Relaxed crystal structures

CuAl2 (Fm-3m), relaxed in r2SCAN+rVV10:
{"group": "Fm-3m", "cell": {"a": 5.723}, "sites": [["Cu", "4a", 0, 0, 0], ["Al", "8c", 0.25, 0.25, 0.25]]}

CuS2 (Pnnm), relaxed in r2SCAN+rVV10:
{"group": "Pnnm", "cell": {"a": 4.706, "b": 5.766, "c": 3.568}, "sites": [["Cu", "2a", 0, 0, 0], ["S", "4g", 0.1718, 0.3942, 0]]}

CuGeP2 (P-4m2), relaxed in r2SCAN+rVV10:
{"group": "P-4m2", "cell": {"a": 3.613, "c": 5.61}, "sites": [["Cu", "1a", 0, 0, 0], ["Ge", "1c", 0.5, 0.5, 0.5], ["P", "2g", 0, 0.5, 0.2401]]}

CuTiS2 (R3m), relaxed in r2SCAN+rVV10:
{"group": "R3m", "cell": {"a": 3.434, "c": 18.993}, "sites": [["Ti", "3a", 0, 0, 0], ["Cu", "3a", 0, 0, 0.1438], ["S", "3a", 0, 0, 0.2586], ["S", "3a", 0, 0, 0.7465]]}

CuTiS2 (Pm), relaxed in r2SCAN+rVV10:
{"group": "Pm", "cell": {"a": 6.069, "b": 3.554, "c": 6.145, "beta": 91.51}, "sites": [["Cu", "1a", 0, 0, 0], ["Cu", "1b", 0.0325, 0.5, 0.4617], ["Ti", "1a", 0.4254, 0, 0.3348], ["Ti", "1b", 0.4372, 0.5, 0.7787], ["S", "1a", 0.1722, 0, 0.6545], ["S", "1a", 0.6377, 0, 0.9801], ["S", "1b", 0.1977, 0.5, 0.1355], ["S", "1b", 0.6676, 0.5, 0.4716]]}

CuTiS2 (P63mc), relaxed in r2SCAN+rVV10:
{"group": "P6_3mc", "cell": {"a": 3.443, "c": 12.648}, "sites": [["Ti", "2b", "1/3", "2/3", 0.8805], ["Cu", "2b", "1/3", "2/3", 0.0962], ["S", "2b", "1/3", "2/3", 0.2688], ["S", "2a", 0, 0, 0.0003]]}

Sc2Cu (I4/mmm), relaxed in r2SCAN+rVV10:
{"group": "I4/mmm", "cell": {"a": 3.229, "c": 11.24}, "sites": [["Cu", "2a", 0, 0, 0], ["Sc", "4e", 0, 0, 0.3565]]}

Cu3TiS4 (P-43m), relaxed in r2SCAN+rVV10:
{"group": "P-43m", "cell": {"a": 5.396}, "sites": [["Ti", "1a", 0, 0, 0], ["Cu", "3d", 0.5, 0, 0], ["S", "4e", 0.2431, 0.2431, 0.2431]]}

CaCuSi (P-6m2), relaxed in r2SCAN+rVV10:
{"group": "P-6m2", "cell": {"a": 4.032, "c": 4.217}, "sites": [["Ca", "1a", 0, 0, 0], ["Cu", "1d", "1/3", "2/3", 0.5], ["Si", "1f", "2/3", "1/3", 0.5]]}

CaCuSi (P63/mmc), relaxed in LDA:
{"group": "P6_3/mmc", "cell": {"a": 3.947, "c": 8.41}, "sites": [["Ca", "2a", 0, 0, 0], ["Cu", "2c", "1/3", "2/3", 0.25], ["Si", "2d", "1/3", "2/3", 0.75]]}

CuBe3 (Fm-3m), relaxed in r2SCAN+rVV10:
{"group": "Fm-3m", "cell": {"a": 5.188}, "sites": [["Cu", "4a", 0, 0, 0], ["Be", "4b", 0.5, 0.5, 0.5], ["Be", "8c", 0.25, 0.25, 0.25]]}

Sc2CuAl (Fm-3m), relaxed in r2SCAN+rVV10:
{"group": "Fm-3m", "cell": {"a": 6.641}, "sites": [["Cu", "4a", 0, 0, 0], ["Al", "4b", 0.5, 0.5, 0.5], ["Sc", "8c", 0.25, 0.25, 0.25]]}
